Relaxed structures from a DFT study of these cases:
- an O vacancy near the interface of amorphous HfO2 on amorphous InGaZnO4
- an O vacancy with added S near the interface of amorphous HfO2 on amorphous InGaZnO4

They can include metastable forms and reference structures, such as a clean host or a free molecule. Learned potentials proposed many of the starting structures, and made any amorphous part.

A periodic cell (Ga20Hf40In20O159SZn20, charge +2), relaxed in r2SCAN:
260
Lattice="11 0 0 0 11 0 0 0 26.3517" pbc="T T T"
O 7.903 1.025 0.068
O 6.073 8.353 0.121
In 1.742 9.265 0.252
O 4.377 5.671 0.433
O 5.223 0.033 0.469
Ga 0.84 4.3 0.721
O 3.461 8.227 0.673
O 10.325 5.526 0.792
In 9.56 2.088 0.942
Zn 5.258 1.982 1.013
O 0.226 7.885 1.117
O 7.651 9.752 1.533
Zn 6.968 7.443 1.618
O 7.177 5.38 1.69
In 4.867 9.521 1.838
In 1.895 0.991 1.923
In 9.706 9.485 1.871
O 0.757 10.232 1.861
O 0.745 2.786 1.974
O 1.825 5.326 1.985
Zn 7.283 0.558 2.094
O 3.664 2.112 2.189
Ga 9.003 5.463 2.189
In 3.659 6.55 2.216
O 8.784 7.404 2.295
O 6.623 2.37 2.393
Ga 0.683 6.749 2.507
O 9.23 3.623 2.631
O 9.264 0.819 2.686
O 5.365 7.702 2.817
O 3.227 10.413 2.831
Zn 2.953 3.735 2.873
Zn 6.232 4.167 2.955
O 2.03 7.786 3.141
O 5.864 10.805 3.418
O 4.516 4.828 3.461
O 10.461 5.885 3.61
Ga 1.655 9.574 3.579
Zn 4.27 0.92 3.701
In 0.107 3.804 3.778
Zn 8.182 2.413 3.878
O 10.336 9.224 3.929
O 1.241 0.573 4.085
In 9.115 7.536 4.515
In 10.207 0.316 4.591
O 1.998 3.936 4.572
O 7.639 5.93 4.554
In 5.791 7.121 4.801
Ga 6.843 10.307 4.862
O 6.8 3.229 5.049
O 3.686 6.746 4.981
O 7.296 8.583 5.016
O 10.2 2.603 5.185
O 8.186 0.592 5.252
O 3.791 1.713 5.392
O 2.104 9.389 5.432
In 3.667 4.715 5.528
Ga 7.283 4.764 5.943
In 2.062 0.583 6.053
Zn 5.505 2.07 6.057
Ga 3.011 7.954 6.139
O 5.637 5.522 6.394
O 5.992 10.984 6.373
O 9.953 7.465 6.451
O 10.986 10.692 6.476
Zn 0.404 8.759 6.742
O 4.76 8.377 6.786
Ga 10.676 3.039 6.919
Ga 7.798 0.858 7.099
O 8.445 4.812 7.363
O 1.83 7.408 7.418
O 1.062 1.897 7.547
O 0.139 4.729 7.476
Ga 4.861 10.066 7.5
O 3.28 4.384 7.565
Ga 9.822 6.054 7.572
O 6.546 2.14 7.705
O 9.261 2.085 7.729
O 3.143 10.697 7.695
Zn 5.526 6.876 7.836
Zn 1.803 5.591 8.113
O 8.484 10.516 8.162
In 10.462 0.374 8.401
O 7.107 7.18 8.847
O 0.608 9.548 8.838
In 7.924 3.332 8.937
Zn 2.238 2.231 8.983
Ga 4.497 4.383 8.985
O 5.685 10.359 9.119
O 10.167 6.76 9.328
In 7.486 9.101 9.303
Ga 2.388 9.974 9.258
Zn 5.672 1.323 9.368
O 4.446 6.275 9.38
O 4.107 2.603 9.486
O 6.257 4.446 9.54
O 3.663 8.858 9.949
O 2.112 5.582 10.126
Ga 10.857 8.379 10.064
O 2.346 0.487 10.26
O 7.454 1.649 10.256
O 10.341 1.053 10.354
O 9.166 3.98 10.481
Ga 3.094 7.16 10.546
O 9.252 9.184 10.647
Ga 9.469 5.766 10.732
In 6.221 6.315 10.707
O 1.591 2.811 10.808
O 1.343 8.039 11.093
Ga 4.915 9.876 11.09
O 6.447 8.773 11.195
In 8.711 0.342 11.308
O 5.209 0.762 11.411
Ga 1.346 4.489 11.352
Zn 0.855 0.789 11.535
In 3.487 1.921 11.502
O 8.1 6.511 11.631
Zn 6.493 2.248 11.866
O 10.814 5.314 11.946
O 4.271 6.719 12.029
O 4.058 3.996 12.082
In 9.643 3.226 12.391
In 8.412 8.437 12.543
S 5.667 4.171 12.635
O 0.485 10.209 12.596
O 4.044 9.492 12.689
Ga 1.088 8.53 12.932
O 8.044 2.025 12.993
Ga 3.296 5.468 13.129
O 0.012 1.857 13.168
O 8.446 10.516 13.155
O 2.803 1.166 13.311
O 1.736 4.257 13.297
O 10.366 7.703 13.319
Zn 5.224 8.101 13.32
O 1.965 6.857 13.47
Hf 0.007 5.938 14.034
O 7.004 8.142 13.962
Zn 10.535 10.925 14.027
O 9.74 4.37 14.104
Zn 3.291 10.446 14.164
Hf 1.635 2.383 14.38
Hf 7.775 0.962 14.783
O 7.096 5.25 14.773
O 1.769 9.006 14.81
O 3.945 5.557 14.858
O 4.605 8.175 15.239
O 6.016 2.483 15.321
Zn 7.761 7.105 15.285
Hf 2.82 7.322 15.445
O 9.394 0.096 15.546
O 0.989 0.558 15.626
Hf 5.448 4.389 15.614
O 3.256 2.664 15.653
O 1.218 5.937 15.736
O 9.615 6.333 15.675
O 8.765 2.454 15.796
Hf 8.637 4.446 15.844
O 6.403 10.943 15.822
O 0.688 3.099 16.035
O 3.877 10.646 16.027
Hf 4.756 1.373 16.538
Hf 5.555 9.275 16.638
Hf 10.404 1.557 16.765
Hf 1.133 9.81 16.808
O 7.344 8.176 16.918
O 6.942 4.962 17.154
O 2.348 8.078 17.217
O 10.637 8.279 17.176
Hf 0.036 6.279 17.328
Hf 2.247 3.435 17.389
O 4.457 4.113 17.412
O 9.903 4.543 17.455
O 4.894 7.541 17.856
O 10.565 10.771 17.855
O 5.939 1.593 18.119
O 3.416 1.993 18.248
Hf 8.942 8.89 18.193
O 1.72 5.201 18.331
O 2.233 10.383 18.325
O 9.308 2.004 18.418
Hf 6.479 6.457 18.384
O 0.88 2.396 18.524
O 5.095 10.016 18.525
O 7.936 10.527 18.63
Hf 3.456 8.634 19.04
Hf 5.164 3.231 19.229
O 8.133 7.271 19.209
Hf 10.153 3.678 19.329
O 10.56 6.124 19.342
Hf 9.643 0.445 19.722
O 5.654 5.313 19.719
Hf 6.329 0.32 19.818
Hf 2.578 0.821 19.776
O 1.626 7.901 19.778
O 9.945 9.17 19.939
O 6.809 2.554 20.247
O 8.607 4.659 20.216
Hf 1.384 5.902 20.311
O 4.563 1.321 20.418
O 0.556 0.24 20.608
O 4.246 7.616 20.627
O 3.056 10.004 20.633
O 9.756 2.243 20.845
O 4.035 3.828 20.793
O 0.519 4.104 20.811
Hf 9.232 6.499 20.927
O 8.095 0.233 21.028
Hf 0.7 9.192 21.124
O 2.289 1.997 21.448
O 6.011 9.883 21.446
Hf 4.623 5.717 21.616
O 0.103 7.012 21.722
Hf 7.677 3.551 21.757
O 8.003 7.76 21.881
Hf 0.426 2.261 21.984
O 2.522 5.962 21.957
O 6.519 5.196 22.195
Hf 4.199 9.214 22.274
Hf 4.161 2.347 22.364
Hf 7.91 9.732 22.411
O 2.075 8.697 22.593
O 10.112 9.546 22.571
O 8.93 5.359 22.694
O 4.063 0.219 22.855
O 6.22 2.473 22.897
O 5.091 7.346 23.067
O 4.154 4.293 23.218
O 8.807 2.788 23.307
Hf 1.534 6.953 23.448
O 0.62 0.789 23.489
Hf 7.216 6.668 23.53
O 0.486 3.398 23.601
O 8.521 0.036 24.038
O 7.21 8.719 24.096
O 3.29 2.111 24.328
Hf 9.691 4.373 24.396
Hf 10.405 10.385 24.424
O 0.089 5.995 24.543
O 3.993 9.236 24.501
O 6.136 0.295 24.569
Hf 7.346 1.967 24.579
O 2.948 6.33 24.695
Hf 4.146 0.214 24.885
O 5.897 5.812 24.883
O 0.621 8.593 24.893
Hf 1.224 2.008 25.056
O 8.543 6.298 25.091
Hf 3.974 4.313 25.193
Hf 4.591 7.388 25.329
O 8.192 3.611 25.595
O 5.543 3.05 25.763
Hf 10.163 7.233 25.841
Hf 7.266 9.992 25.795
O 10.714 3.251 25.937
O 9.292 9.182 25.898
O 10.818 0.721 25.962
O 2.238 3.663 26.03
O 2.402 0.343 26.125
Zn 6.758 4.741 26.277

A periodic cell (Ga20Hf40In20O159SZn20, charge +3, net moment 1 μB), relaxed in r2SCAN:
260
Lattice="11 0 0 0 11 0 0 0 26.3517" pbc="T T T"
O 7.896 1.033 0.074
O 6.043 8.363 0.137
In 1.719 9.269 0.246
O 4.367 5.656 0.437
O 5.208 0.054 0.474
Ga 0.802 4.303 0.712
O 3.426 8.219 0.685
O 10.276 5.519 0.769
In 9.569 2.063 0.948
Zn 5.235 1.998 1.029
O 0.194 7.871 1.162
O 7.632 9.749 1.542
Zn 6.938 7.466 1.633
O 7.133 5.389 1.746
In 4.832 9.544 1.828
In 1.881 0.986 1.922
In 9.688 9.486 1.901
O 0.764 10.21 1.884
O 0.713 2.777 1.962
O 1.772 5.33 1.985
Zn 7.27 0.573 2.075
O 3.634 2.128 2.194
Ga 8.98 5.463 2.158
In 3.636 6.525 2.192
O 6.608 2.382 2.406
O 8.723 7.392 2.379
O 9.201 3.624 2.622
Ga 0.667 6.76 2.567
O 9.273 0.782 2.672
O 5.301 7.727 2.818
Zn 2.894 3.746 2.865
O 3.222 10.426 2.859
Zn 6.174 4.162 3.007
O 2.053 7.736 3.237
O 5.832 10.857 3.406
O 4.448 4.818 3.479
O 10.407 5.884 3.628
Ga 1.66 9.565 3.589
Zn 4.249 0.976 3.717
In 0.06 3.803 3.759
Zn 8.162 2.441 3.887
O 10.35 9.216 3.952
O 1.256 0.591 4.093
In 10.221 0.325 4.585
O 1.931 3.94 4.567
In 9.074 7.545 4.557
In 5.751 7.304 4.795
Ga 6.848 10.41 4.832
O 7.428 6.045 4.871
O 6.776 3.287 5.032
O 7.311 8.696 4.964
O 8.195 0.671 5.234
O 10.178 2.606 5.177
O 3.81 6.606 5.218
O 3.792 1.861 5.409
O 2.13 9.39 5.433
In 3.623 4.526 5.582
In 2.069 0.61 6.057
Zn 5.55 2.083 6.065
Ga 7.158 4.725 6.123
Ga 2.993 7.936 6.137
O 5.98 0.053 6.348
O 9.936 7.484 6.472
O 0.013 10.72 6.471
O 4.783 8.431 6.709
Zn 0.385 8.787 6.749
Ga 10.702 3.067 6.889
O 5.479 5.024 6.918
Ga 7.881 0.91 7.093
O 8.435 4.795 7.438
O 1.821 7.452 7.437
O 1.093 1.932 7.532
O 0.12 4.763 7.453
Ga 4.868 10.112 7.468
Ga 9.782 6.066 7.584
O 9.323 2.105 7.74
O 6.629 2.178 7.702
O 3.089 4.275 7.654
O 3.152 10.718 7.687
Zn 5.468 6.934 7.759
Zn 1.756 5.655 8.133
O 8.558 10.535 8.103
In 10.54 0.428 8.411
Zn 2.371 2.692 8.74
Ga 4.73 4.406 8.718
O 7.116 7.253 8.667
O 0.618 9.569 8.837
In 8.008 3.295 9.01
O 5.708 10.359 9.08
In 7.525 9.151 9.226
Ga 2.408 9.969 9.248
Zn 5.75 1.311 9.342
O 4.475 6.247 9.31
O 10.187 6.759 9.338
O 4.266 2.648 9.412
O 6.378 4.469 9.674
O 3.697 8.807 9.87
O 2.076 5.642 10.118
Ga 10.872 8.388 10.057
O 7.551 1.546 10.239
O 2.447 0.329 10.419
O 10.417 1.083 10.374
O 9.273 3.951 10.507
Ga 3.112 7.146 10.517
O 1.718 2.85 10.644
In 6.272 6.476 10.56
O 9.246 9.177 10.623
Ga 9.53 5.745 10.751
Ga 4.903 9.837 11.041
O 1.361 8.081 11.093
O 6.425 8.689 11.095
In 8.853 0.279 11.348
Ga 1.385 4.473 11.315
O 5.237 0.709 11.387
In 3.515 1.886 11.373
Zn 0.928 0.734 11.534
O 8.12 6.497 11.572
Zn 6.579 2.024 11.878
O 10.871 5.291 11.974
O 4.278 6.661 11.989
O 4.264 3.886 12.279
S 5.86 4.131 12.258
In 9.714 3.191 12.408
In 8.399 8.409 12.527
O 4.052 9.439 12.648
O 0.342 10.179 12.561
Ga 1.069 8.53 12.921
O 8.123 2.003 13.011
O 0.142 1.873 13.142
Ga 3.332 5.476 13.121
O 8.243 10.471 13.116
O 1.881 4.202 13.207
O 2.888 1.177 13.279
O 10.342 7.692 13.306
Zn 5.208 8.056 13.308
O 1.954 6.835 13.463
O 6.984 8.036 13.91
Hf 10.973 5.955 14.041
O 9.724 4.369 14.097
Zn 3.365 10.445 14.12
Zn 10.762 10.984 14.121
Hf 1.759 2.412 14.36
Hf 7.834 0.866 14.756
O 6.995 5.187 14.786
O 3.972 5.558 14.846
O 1.755 9.015 14.769
O 4.597 8.171 15.228
O 5.98 2.524 15.314
Zn 7.693 7.051 15.291
Hf 2.804 7.33 15.422
O 9.465 0.059 15.502
O 1.049 0.567 15.636
O 3.335 2.736 15.674
Hf 5.376 4.381 15.748
O 1.191 5.953 15.727
O 9.558 6.305 15.67
O 8.79 2.413 15.768
Hf 8.584 4.397 15.814
O 6.428 10.941 15.841
O 0.741 3.103 15.994
O 3.897 10.642 15.989
Hf 4.783 1.349 16.54
Hf 5.548 9.262 16.641
Hf 10.436 1.589 16.775
Hf 1.126 9.8 16.817
O 7.333 8.166 16.903
O 6.922 4.953 17.188
O 2.361 8.097 17.193
O 10.628 8.258 17.174
Hf 10.986 6.245 17.318
Hf 2.241 3.443 17.405
O 9.871 4.494 17.426
O 4.396 4.192 17.523
O 10.567 10.777 17.839
O 4.892 7.543 17.863
O 5.94 1.611 18.123
O 3.406 1.983 18.242
Hf 8.93 8.879 18.185
O 1.678 5.204 18.318
O 2.228 10.38 18.323
O 9.291 1.99 18.407
Hf 6.461 6.451 18.419
O 0.842 2.398 18.484
O 5.079 10.031 18.508
O 7.927 10.517 18.623
Hf 3.447 8.631 19.042
O 8.116 7.278 19.215
Hf 5.15 3.224 19.265
Hf 10.111 3.673 19.329
O 10.524 6.107 19.331
Hf 9.638 0.436 19.713
Hf 6.33 0.32 19.824
Hf 2.581 0.809 19.781
O 5.658 5.309 19.762
O 1.615 7.898 19.768
O 9.942 9.169 19.925
O 8.578 4.658 20.224
O 6.802 2.542 20.267
Hf 1.356 5.901 20.302
O 4.557 1.322 20.422
O 0.552 0.232 20.599
O 4.24 7.617 20.63
O 3.056 10.001 20.631
O 9.744 2.233 20.839
O 4.016 3.826 20.811
O 0.502 4.095 20.793
Hf 9.21 6.498 20.933
O 8.091 0.221 21.022
Hf 0.683 9.188 21.123
O 2.276 1.992 21.444
O 5.997 9.89 21.447
Hf 4.606 5.72 21.632
O 0.085 7.008 21.71
Hf 7.653 3.556 21.776
O 2.5 5.956 21.948
O 7.986 7.763 21.887
Hf 0.412 2.263 21.98
O 6.498 5.195 22.225
Hf 4.186 9.216 22.279
Hf 4.141 2.347 22.375
Hf 7.894 9.735 22.418
O 2.061 8.691 22.59
O 10.1 9.54 22.571
O 8.914 5.361 22.699
O 4.046 0.221 22.861
O 6.196 2.477 22.909
O 5.066 7.349 23.077
O 4.132 4.296 23.228
O 8.785 2.79 23.319
Hf 1.523 6.944 23.443
O 0.602 0.789 23.488
Hf 7.203 6.673 23.542
O 0.467 3.398 23.598
O 8.508 0.03 24.046
O 7.185 8.724 24.105
O 3.27 2.115 24.337
Hf 9.667 4.382 24.405
Hf 10.389 10.384 24.422
O 0.08 5.994 24.546
O 3.976 9.242 24.511
O 6.124 0.3 24.577
Hf 7.319 1.984 24.595
O 2.933 6.329 24.701
Hf 4.134 0.22 24.892
O 5.889 5.829 24.902
O 0.609 8.591 24.901
Hf 1.204 2.009 25.052
O 8.538 6.325 25.09
Hf 3.946 4.308 25.196
Hf 4.574 7.393 25.326
O 8.148 3.646 25.591
O 5.519 3.052 25.772
Hf 10.16 7.24 25.842
Hf 7.257 9.994 25.798
O 10.683 3.242 25.93
O 9.282 9.183 25.913
O 10.818 0.708 25.97
O 2.207 3.67 26.032
O 2.393 0.341 26.135
Zn 6.712 4.747 26.318

A periodic cell (Ga20Hf40In20O159SZn20, charge +1, net moment 1 μB), relaxed in r2SCAN:
260
Lattice="11 0 0 0 11 0 0 0 26.3517" pbc="T T T"
O 7.911 1.032 0.056
O 6.079 8.348 0.11
In 1.746 9.259 0.253
O 4.375 5.669 0.423
O 5.222 0.028 0.459
Ga 0.83 4.297 0.717
O 3.467 8.224 0.666
O 10.307 5.514 0.77
Zn 5.261 1.98 1.017
In 9.571 2.078 0.955
O 0.235 7.872 1.109
O 7.644 9.759 1.523
Zn 6.969 7.444 1.619
O 7.175 5.38 1.692
In 4.868 9.523 1.84
O 0.756 10.226 1.847
In 1.891 0.987 1.928
In 9.702 9.492 1.872
O 0.729 2.776 1.96
O 1.82 5.323 1.973
Zn 7.289 0.561 2.104
O 3.661 2.108 2.18
Ga 9.002 5.462 2.185
In 3.665 6.542 2.221
O 8.791 7.411 2.275
O 6.635 2.371 2.381
Ga 0.691 6.749 2.51
O 9.229 3.616 2.628
O 9.277 0.788 2.673
O 5.368 7.705 2.812
O 3.221 10.409 2.825
Zn 2.96 3.731 2.877
Zn 6.244 4.163 2.981
O 2.039 7.786 3.133
O 4.516 4.832 3.443
O 5.86 10.808 3.412
O 10.457 5.884 3.596
Ga 1.644 9.57 3.583
Zn 4.262 0.915 3.705
In 0.107 3.801 3.777
Zn 8.191 2.417 3.9
O 10.358 9.217 3.922
O 1.238 0.571 4.077
O 7.642 5.939 4.541
In 9.12 7.539 4.513
In 10.207 0.31 4.597
O 1.997 3.942 4.563
In 5.791 7.137 4.807
Ga 6.839 10.319 4.862
O 6.787 3.249 5.03
O 3.683 6.742 4.98
O 7.306 8.597 5
O 8.181 0.611 5.242
O 10.188 2.601 5.18
O 3.782 1.715 5.386
O 2.101 9.387 5.432
In 3.677 4.706 5.531
Ga 7.285 4.776 5.936
In 2.057 0.587 6.056
Zn 5.488 2.094 6.064
Ga 3.012 7.952 6.141
O 5.644 5.538 6.392
O 9.955 7.472 6.449
O 5.992 10.998 6.372
O 10.985 10.696 6.479
O 4.766 8.384 6.776
Zn 0.407 8.764 6.753
Ga 10.67 3.046 6.917
Ga 7.795 0.875 7.099
O 8.442 4.819 7.36
O 1.836 7.417 7.431
O 0.14 4.739 7.461
Ga 4.863 10.073 7.498
O 1.055 1.904 7.553
O 3.279 4.383 7.574
Ga 9.819 6.061 7.571
O 9.256 2.098 7.732
O 6.54 2.157 7.702
O 3.144 10.701 7.695
Zn 5.532 6.885 7.835
Zn 1.803 5.593 8.109
O 8.484 10.534 8.165
In 10.463 0.39 8.41
O 7.12 7.18 8.845
O 0.606 9.556 8.845
In 7.915 3.353 8.938
Zn 2.235 2.245 8.987
Ga 4.49 4.394 8.999
O 5.685 10.363 9.121
O 10.171 6.756 9.329
In 7.488 9.104 9.299
Ga 2.39 9.979 9.255
Zn 5.665 1.329 9.365
O 4.446 6.293 9.377
O 4.103 2.608 9.5
O 6.248 4.456 9.57
O 3.659 8.864 9.959
O 2.127 5.568 10.128
Ga 10.86 8.374 10.062
O 2.341 0.489 10.264
O 7.434 1.678 10.26
O 10.319 1.065 10.374
O 9.175 3.982 10.484
Ga 3.095 7.159 10.544
Ga 9.468 5.769 10.736
In 6.223 6.335 10.709
O 9.253 9.176 10.653
O 1.579 2.804 10.827
O 1.343 8.024 11.097
Ga 4.912 9.874 11.094
O 6.439 8.759 11.201
In 8.667 0.326 11.278
O 5.211 0.753 11.423
Ga 1.341 4.489 11.353
Zn 0.843 0.785 11.529
In 3.486 1.913 11.506
O 8.101 6.506 11.648
Zn 6.483 2.253 11.878
O 10.821 5.33 11.949
O 4.269 6.716 12.035
O 4.05 3.989 12.103
In 9.645 3.2 12.38
In 8.417 8.434 12.546
O 0.523 10.21 12.61
S 5.655 4.164 12.672
O 4.043 9.487 12.699
Ga 1.095 8.521 12.931
O 8.031 2.03 13.011
Ga 3.293 5.466 13.131
O 0.01 1.845 13.195
O 8.47 10.521 13.159
O 2.814 1.171 13.33
O 1.724 4.258 13.314
O 10.373 7.706 13.339
Zn 5.23 8.096 13.315
O 1.967 6.856 13.481
Hf 0.009 5.929 14.029
O 7.008 8.159 13.974
Zn 10.508 10.914 14.001
O 9.739 4.36 14.098
Zn 3.28 10.441 14.165
Hf 1.637 2.384 14.38
Hf 7.777 0.96 14.783
O 7.092 5.247 14.774
O 1.774 9.001 14.825
O 3.936 5.551 14.867
O 4.61 8.161 15.242
O 6.024 2.475 15.336
Zn 7.765 7.101 15.279
O 9.399 0.088 15.548
Hf 2.821 7.315 15.45
O 0.999 0.553 15.647
Hf 5.442 4.38 15.61
O 3.264 2.663 15.661
O 1.216 5.932 15.74
O 9.611 6.323 15.676
O 8.77 2.445 15.801
Hf 8.636 4.436 15.835
O 6.406 10.936 15.824
O 3.883 10.634 16.029
O 0.694 3.09 16.05
Hf 4.758 1.363 16.54
Hf 5.556 9.268 16.633
Hf 10.409 1.54 16.757
Hf 1.137 9.804 16.807
O 7.348 8.171 16.919
O 6.941 4.953 17.154
O 2.354 8.073 17.226
O 10.636 8.272 17.174
Hf 0.03 6.271 17.324
Hf 2.254 3.43 17.394
O 4.453 4.12 17.418
O 9.898 4.537 17.455
O 4.899 7.542 17.861
O 10.561 10.759 17.858
O 5.945 1.593 18.119
O 3.428 1.987 18.246
Hf 8.945 8.89 18.19
O 1.716 5.195 18.333
O 2.234 10.383 18.326
O 9.323 2 18.417
Hf 6.484 6.453 18.379
O 5.098 10.017 18.523
O 0.904 2.387 18.55
O 7.938 10.526 18.63
Hf 3.458 8.638 19.04
Hf 5.169 3.232 19.226
O 8.137 7.268 19.206
Hf 10.159 3.675 19.327
O 10.561 6.123 19.34
Hf 9.645 0.443 19.723
O 5.657 5.317 19.72
Hf 6.329 0.32 19.816
Hf 2.572 0.828 19.77
O 1.627 7.902 19.779
O 9.945 9.166 19.939
O 6.814 2.556 20.245
O 8.611 4.655 20.211
Hf 1.385 5.904 20.309
O 4.564 1.323 20.416
O 0.555 0.237 20.607
O 4.244 7.618 20.627
O 3.054 10.008 20.632
O 9.756 2.244 20.844
O 4.035 3.829 20.787
O 0.518 4.109 20.814
Hf 9.233 6.496 20.924
O 8.095 0.235 21.026
Hf 0.702 9.193 21.123
O 2.289 1.998 21.449
O 6.012 9.882 21.441
Hf 4.624 5.719 21.615
O 0.103 7.012 21.72
Hf 7.682 3.55 21.756
O 8.005 7.759 21.877
Hf 0.425 2.265 21.987
O 2.522 5.964 21.954
O 6.521 5.196 22.192
Hf 4.199 9.216 22.273
Hf 4.162 2.347 22.361
Hf 7.913 9.731 22.409
O 2.076 8.698 22.591
O 10.113 9.544 22.567
O 8.932 5.353 22.687
O 4.065 0.22 22.852
O 6.223 2.476 22.89
O 5.091 7.345 23.062
O 4.155 4.293 23.214
O 8.814 2.784 23.305
Hf 1.531 6.954 23.448
O 0.619 0.789 23.484
Hf 7.214 6.67 23.528
O 0.49 3.401 23.599
O 8.522 0.033 24.03
O 7.207 8.723 24.088
O 3.289 2.112 24.322
Hf 9.688 4.378 24.4
Hf 10.404 10.382 24.424
O 0.088 5.997 24.54
O 3.997 9.237 24.494
O 6.137 0.301 24.563
Hf 7.348 1.971 24.578
O 2.947 6.33 24.687
Hf 4.146 0.216 24.885
O 5.898 5.812 24.878
O 0.621 8.591 24.888
Hf 1.222 2.003 25.055
O 8.544 6.307 25.076
Hf 3.967 4.312 25.19
Hf 4.593 7.388 25.329
O 8.171 3.631 25.573
O 5.533 3.048 25.76
Hf 10.161 7.235 25.842
Hf 7.263 9.996 25.792
O 10.703 3.241 25.927
O 9.291 9.183 25.893
O 10.82 0.714 25.955
O 2.228 3.666 26.02
O 2.402 0.343 26.115
Zn 6.738 4.74 26.289
